Relaxed structures: R3m CsGeI3(11-20) on Pm-3m BaSnO3(100)

2 cells of CsGeI3(11-20) on 6 of BaSnO3(100), with [1-102] along [010]; the film is strained by +4.2% and −3.3% in the plane and +0.4% along its normal. The learned potential PET-MAD placed the film on the substrate, for up to three pairs of terminations. DFT then relaxed up to 6 Å on each side of the interface, with the rest of the substrate held and the rest of the film rigid, and the same atoms of each slab alone.

The interface (30 Ba, 12 Cs, 12 Ge, 36 I, 90 O and 30 Sn atoms), relaxed in r2SCAN+rVV10:
210
Lattice="8.2465 0 0 0 12.3698 0 0 0 60.48" pbc="T T F"
O 2.059 2.06 7.687
O 6.182 2.06 7.687
O 2.059 6.183 7.687
O 6.182 6.183 7.687
O 2.059 10.307 7.687
O 6.182 10.307 7.687
Ba 0.001 -0.001 7.811
Ba 4.125 -0.001 7.811
Ba 0.001 4.122 7.811
Ba 4.125 4.122 7.811
Ba 0.001 8.245 7.811
Ba 4.125 8.245 7.811
O 0 2.06 9.747
Sn 2.061 2.059 9.726
O 4.123 2.06 9.747
Sn 6.184 2.059 9.726
O 2.062 4.122 9.747
O 6.185 4.122 9.747
O 0 6.183 9.747
Sn 2.061 6.183 9.726
O 4.123 6.183 9.747
Sn 6.184 6.183 9.726
O 2.062 8.245 9.747
O 6.185 8.245 9.747
O 0 10.306 9.747
Sn 2.061 10.306 9.726
O 4.123 10.306 9.747
Sn 6.184 10.306 9.726
O 2.062 12.368 9.747
O 6.185 12.368 9.747
O 2.061 2.062 11.796
O 6.184 2.062 11.796
Ba 4.121 4.12 11.826
Ba 8.244 4.12 11.826
O 2.061 6.185 11.796
O 6.184 6.185 11.796
Ba 4.121 8.244 11.826
Ba 8.244 8.244 11.826
O 2.061 10.309 11.796
O 6.184 10.309 11.796
Ba 4.121 12.367 11.826
Ba 8.244 12.367 11.826
O 2.062 0 13.86
O 6.185 0 13.86
O 0 2.062 13.86
Sn 2.062 2.062 13.86
O 4.123 2.062 13.86
Sn 6.185 2.062 13.86
O 2.062 4.123 13.86
O 6.185 4.123 13.86
O 0 6.185 13.86
Sn 2.062 6.185 13.86
O 4.123 6.185 13.86
Sn 6.185 6.185 13.86
O 2.062 8.246 13.86
O 6.185 8.246 13.86
O 0 10.308 13.86
Sn 2.062 10.308 13.86
O 4.123 10.308 13.86
Sn 6.185 10.308 13.86
Ba 0 0 15.921
Ba 4.123 0 15.921
O 2.062 2.062 15.921
O 6.185 2.062 15.921
Ba 0 4.123 15.921
Ba 4.123 4.123 15.921
O 2.062 6.185 15.921
O 6.185 6.185 15.921
Ba 0 8.246 15.921
Ba 4.123 8.246 15.921
O 2.062 10.308 15.921
O 6.185 10.308 15.921
O 2.062 0 17.983
O 6.185 0 17.983
O 0 2.062 17.983
Sn 2.062 2.062 17.983
O 4.123 2.062 17.983
Sn 6.185 2.062 17.983
O 2.062 4.123 17.983
O 6.185 4.123 17.983
O 0 6.185 17.983
Sn 2.062 6.185 17.983
O 4.123 6.185 17.983
Sn 6.185 6.185 17.983
O 2.062 8.246 17.983
O 6.185 8.246 17.983
O 0 10.308 17.983
Sn 2.062 10.308 17.983
O 4.123 10.308 17.983
Sn 6.185 10.308 17.983
Ba 0 0 20.045
Ba 4.123 0 20.045
O 2.062 2.062 20.045
O 6.185 2.062 20.045
Ba 0 4.123 20.045
Ba 4.123 4.123 20.045
O 2.062 6.185 20.045
O 6.185 6.185 20.045
Ba 0 8.246 20.045
Ba 4.123 8.246 20.045
O 2.062 10.308 20.045
O 6.185 10.308 20.045
O 2.057 0.009 22.106
O 6.191 0.003 22.107
O 0.001 2.07 22.122
Sn 2.063 2.066 22.106
O 4.122 2.058 22.106
Sn 6.184 2.067 22.095
O 2.063 4.124 22.101
O 6.184 4.124 22.103
O 0.001 6.178 22.121
Sn 2.063 6.182 22.106
O 4.122 6.19 22.104
Sn 6.183 6.181 22.094
O 2.058 8.24 22.108
O 6.191 8.245 22.105
Sn 2.069 10.31 22.084
O 4.129 10.309 22.062
Sn 6.18 10.309 22.102
O 8.245 10.309 22.133
O 2.164 10.316 24.11
Ba 0.001 0.005 24.183
Ba 4.126 0.013 24.197
O 2.091 2.113 24.189
O 6.15 2.079 24.154
Ba 0.016 4.125 24.217
Ba 4.107 4.125 24.221
O 2.093 6.135 24.185
O 6.148 6.17 24.152
Ba -0.001 8.246 24.179
Ba 4.126 8.237 24.194
O 6.099 10.307 24.177
O 2.065 8.276 26.015
O 2.071 12.347 26.034
O 8.224 6.188 26.146
O 0.01 10.312 26.075
Sn 2.067 10.311 26.107
Sn 2.046 2.05 26.228
Sn 6.194 2.048 26.16
O 8.222 2.067 26.154
Sn 2.045 6.207 26.222
Sn 6.195 6.201 26.158
O 6.202 8.253 26.229
Sn 6.195 10.307 26.207
O 6.194 12.362 26.225
O 4.152 2.086 26.314
O 2.105 4.13 26.299
O 6.151 4.126 26.307
O 4.149 6.171 26.314
O 4.122 10.307 26.453
Cs 4.248 4.162 28.738
I 2.008 1.346 29.066
I 1.992 6.986 29.062
I 7.5 10.173 29.535
Cs 3.671 10.377 29.784
Ge 7.636 7.427 29.914
Ge 7.659 1.393 30.031
I 7.649 4.084 30.279
I 4.88 1.136 31.941
I 4.86 7.331 31.933
I 0.512 0.866 32.425
I 0.454 7.429 32.389
Ge 3.175 1.351 34.155
I 2.935 4.112 34.153
Cs 7.098 4.151 34.154
Ge 3.175 7.536 34.155
I 2.935 10.297 34.153
Cs 7.098 10.336 34.154
I 5.013 1.019 36.207
I 5.013 7.204 36.207
I 0.893 1.024 36.275
I 0.893 7.209 36.275
Ge 7.299 1.351 38.34
I 7.058 4.112 38.338
Cs 2.975 4.151 38.339
Ge 7.299 7.536 38.34
Cs 2.975 10.336 38.339
I 7.058 10.297 38.338
I 0.89 1.019 40.392
I 0.89 7.204 40.392
I 5.016 1.024 40.459
I 5.016 7.209 40.459
Ge 3.175 1.351 42.525
I 2.935 4.112 42.523
Cs 7.098 4.151 42.524
Ge 3.175 7.536 42.525
I 2.935 10.297 42.523
Cs 7.098 10.336 42.524
I 0.893 1.024 44.645
I 5.013 1.019 44.577
I 0.893 7.209 44.645
I 5.013 7.204 44.577
Ge 7.299 1.351 46.71
I 7.058 4.112 46.708
Cs 2.975 4.151 46.709
Ge 7.299 7.536 46.71
Cs 2.975 10.336 46.709
I 7.058 10.297 46.708
I 4.869 1.07 48.73
I 4.869 7.255 48.73
I 0.835 1.144 48.845
I 0.835 7.329 48.845
Cs 7.129 4.292 50.586
Cs 7.129 10.477 50.586
I 3.102 4.062 51.004
I 3.102 10.247 51.004
Ge 3.549 1.328 51.123
Ge 3.549 7.513 51.123
I 5.771 1.275 52.681
I 5.771 7.46 52.681

The strained slab of R3m CsGeI3(11-20) alone (12 Cs, 12 Ge and 36 I atoms), relaxed in r2SCAN+rVV10:
60
Lattice="8.2465 0 0 0 12.3698 0 0 0 38.4" pbc="T T F"
I 1.539 1.306 7
I 1.52 7.493 6.977
Ge 7.572 1.358 8.548
Ge 7.564 7.545 8.54
I 7.162 4.09 8.692
I 7.143 10.276 8.671
Cs 2.902 4.336 9.047
Cs 2.894 10.506 9.048
I 4.831 1.179 10.777
I 4.842 7.363 10.786
I 0.616 1.07 10.94
I 0.627 7.272 10.924
Ge 3.084 1.377 12.924
I 2.844 4.138 12.921
Cs 7.006 4.178 12.923
Ge 3.084 7.562 12.924
I 2.844 10.323 12.921
Cs 7.006 10.362 12.923
I 4.922 1.045 14.976
I 0.801 1.05 15.043
I 0.801 7.235 15.043
I 4.922 7.23 14.976
Ge 7.207 1.377 17.109
I 6.967 4.138 17.107
Cs 2.883 4.178 17.108
Ge 7.207 7.562 17.109
I 6.967 10.323 17.107
Cs 2.883 10.362 17.108
I 0.799 1.045 19.16
I 4.925 1.05 19.228
I 0.799 7.23 19.16
I 4.925 7.235 19.228
Ge 3.084 1.377 21.294
I 2.844 4.138 21.291
Cs 7.006 4.178 21.293
Ge 3.084 7.562 21.294
I 2.844 10.323 21.291
Cs 7.006 10.362 21.293
I 4.922 1.045 23.346
I 4.922 7.23 23.346
I 0.801 1.05 23.413
I 0.801 7.235 23.413
Ge 7.207 1.377 25.479
I 6.967 4.138 25.477
Cs 2.883 4.178 25.477
Ge 7.207 7.562 25.479
I 6.967 10.323 25.477
Cs 2.883 10.362 25.477
I 4.777 1.097 27.498
I 4.777 7.282 27.498
I 0.743 1.17 27.613
I 0.743 7.355 27.613
Cs 7.037 4.318 29.355
Cs 7.037 10.503 29.355
I 3.011 4.088 29.772
I 3.011 10.273 29.772
Ge 3.458 1.355 29.891
Ge 3.458 7.54 29.891
I 5.679 1.301 31.449
I 5.679 7.486 31.449

The interface (30 Ba, 12 Cs, 12 Ge, 36 I, 90 O and 30 Sn atoms), relaxed in r2SCAN+rVV10:
210
Lattice="8.2465 0 0 0 12.3698 0 0 0 60.48" pbc="T T F"
O 4.122 2.059 7.349
O 8.245 2.059 7.349
O 2.064 4.122 7.348
O 6.187 4.122 7.348
O 4.122 6.182 7.349
O 8.245 6.182 7.349
O 2.064 8.245 7.348
O 6.187 8.245 7.348
O 4.122 10.306 7.349
O 8.245 10.306 7.349
O 2.064 12.368 7.348
O 6.187 12.368 7.348
Sn 2.06 2.06 7.367
Sn 6.183 2.06 7.367
Sn 2.06 6.184 7.367
Sn 6.183 6.184 7.367
Sn 2.06 10.307 7.367
Sn 6.183 10.307 7.367
Ba 4.122 4.12 9.34
Ba 8.245 4.12 9.34
Ba 4.122 8.243 9.34
Ba 8.245 8.243 9.34
Ba 4.122 12.366 9.34
Ba 8.245 12.366 9.34
O 2.062 2.061 9.393
O 6.185 2.061 9.393
O 2.062 6.184 9.393
O 6.185 6.184 9.393
O 2.062 10.307 9.393
O 6.185 10.307 9.393
O 0.001 2.061 11.449
O 4.124 2.061 11.449
O 2.064 4.122 11.45
O 6.187 4.122 11.45
O 0.001 6.185 11.449
O 4.124 6.185 11.449
O 2.064 8.245 11.45
O 6.187 8.245 11.45
O 0.001 10.308 11.449
O 4.124 10.308 11.449
O 2.064 12.368 11.45
O 6.187 12.368 11.45
Sn 2.062 2.06 11.455
Sn 6.186 2.06 11.455
Sn 2.062 6.183 11.455
Sn 6.186 6.183 11.455
Sn 2.062 10.306 11.455
Sn 6.186 10.306 11.455
Ba 0 0 13.51
Ba 4.123 0 13.51
O 2.062 2.062 13.51
O 6.185 2.062 13.51
Ba 0 4.123 13.51
Ba 4.123 4.123 13.51
O 2.062 6.185 13.51
O 6.185 6.185 13.51
Ba 0 8.246 13.51
Ba 4.123 8.246 13.51
O 2.062 10.308 13.51
O 6.185 10.308 13.51
O 2.062 0 15.571
O 6.185 0 15.571
O 0 2.062 15.571
Sn 2.062 2.062 15.571
O 4.123 2.062 15.571
Sn 6.185 2.062 15.571
O 2.062 4.123 15.571
O 6.185 4.123 15.571
O 0 6.185 15.571
Sn 2.062 6.185 15.571
O 4.123 6.185 15.571
Sn 6.185 6.185 15.571
O 2.062 8.246 15.571
O 6.185 8.246 15.571
O 0 10.308 15.571
Sn 2.062 10.308 15.571
O 4.123 10.308 15.571
Sn 6.185 10.308 15.571
Ba 0 0 17.633
Ba 4.123 0 17.633
O 2.062 2.062 17.633
O 6.185 2.062 17.633
Ba 0 4.123 17.633
Ba 4.123 4.123 17.633
O 2.062 6.185 17.633
O 6.185 6.185 17.633
Ba 0 8.246 17.633
Ba 4.123 8.246 17.633
O 2.062 10.308 17.633
O 6.185 10.308 17.633
O 2.062 0 19.695
O 6.185 0 19.695
O 0 2.062 19.695
Sn 2.062 2.062 19.695
O 4.123 2.062 19.695
Sn 6.185 2.062 19.695
O 2.062 4.123 19.695
O 6.185 4.123 19.695
O 0 6.185 19.695
Sn 2.062 6.185 19.695
O 4.123 6.185 19.695
Sn 6.185 6.185 19.695
O 2.062 8.246 19.695
O 6.185 8.246 19.695
O 0 10.308 19.695
Sn 2.062 10.308 19.695
O 4.123 10.308 19.695
Sn 6.185 10.308 19.695
Ba 0.001 0.001 21.733
Ba 4.125 0.001 21.736
Ba 0 4.122 21.734
Ba 4.125 4.122 21.736
Ba 4.126 8.246 21.731
Ba 8.243 8.246 21.733
O 2.081 2.062 21.756
O 6.173 2.063 21.752
O 2.062 6.179 21.75
O 6.184 6.186 21.755
O 2.063 10.315 21.75
O 6.184 10.305 21.754
O 2.067 0 23.807
O 6.179 0.004 23.795
O 0.007 2.06 23.769
Sn 2.066 2.062 23.836
O 4.129 2.063 23.844
Sn 6.191 2.062 23.829
O 2.064 4.124 23.807
O 6.182 4.119 23.803
Sn 2.056 6.187 23.822
O 4.123 6.189 23.797
Sn 6.186 6.181 23.835
O 8.245 6.179 23.795
O 2.043 8.247 23.779
O 6.192 8.246 23.812
Sn 2.057 10.306 23.823
O 4.123 10.302 23.799
Sn 6.186 10.312 23.832
O 8.246 10.315 23.792
Ba 0.006 0.003 25.732
Ba 0.008 4.12 25.741
Ba 4.095 8.244 25.706
Ba 8.236 8.248 25.742
Ba 4.097 4.157 25.755
Ba 4.104 12.339 25.752
O 2.035 2.063 25.875
O 6.274 2.054 25.865
O 2.061 6.196 25.857
O 6.198 6.165 25.872
O 2.059 10.297 25.859
O 6.202 10.334 25.868
I 5.13 2.088 28.638
I 5.391 8.318 28.999
I 2.469 4.905 30.007
Ge 2.893 2.165 30.137
Ge 2.961 8.367 30.211
I 2.548 11.111 30.232
Cs 6.468 5.075 30.716
Cs 6.546 11.464 30.732
I 0.168 2.076 32.439
I 0.086 8.232 32.376
I 4.149 2.006 32.584
I 4.044 8.081 32.693
Ge 6.631 2.239 34.566
Cs 2.307 5.039 34.565
I 6.39 5 34.563
Ge 6.631 8.424 34.566
Cs 2.307 11.224 34.565
I 6.39 11.184 34.563
I 0.222 1.906 36.617
I 0.222 8.091 36.617
I 4.348 1.911 36.685
I 4.348 8.096 36.685
I 2.267 5 38.748
Cs 6.43 5.039 38.749
I 2.267 11.184 38.748
Cs 6.43 11.224 38.749
Ge 2.507 2.239 38.751
Ge 2.507 8.424 38.751
I 4.345 1.906 40.803
I 4.345 8.091 40.803
I 0.225 1.911 40.87
I 0.225 8.096 40.87
Ge 6.631 2.239 42.936
Cs 2.307 5.039 42.934
I 6.39 5 42.934
Ge 6.631 8.424 42.936
Cs 2.307 11.224 42.934
I 6.39 11.184 42.934
I 0.222 1.906 44.987
I 0.222 8.091 44.987
I 4.348 1.911 45.055
I 4.348 8.096 45.055
Ge 2.507 2.239 47.121
I 2.267 5 47.119
Cs 6.43 5.039 47.12
Ge 2.507 8.424 47.121
I 2.267 11.184 47.119
Cs 6.43 11.224 47.12
I 0.077 1.958 49.14
I 0.077 8.143 49.14
I 4.29 2.031 49.255
I 4.29 8.216 49.255
Cs 2.337 5.179 50.997
Cs 2.337 11.364 50.997
I 6.557 4.95 51.414
I 6.557 11.134 51.414
Ge 7.004 2.216 51.533
Ge 7.004 8.401 51.533
I 0.98 2.162 53.091
I 0.98 8.347 53.091
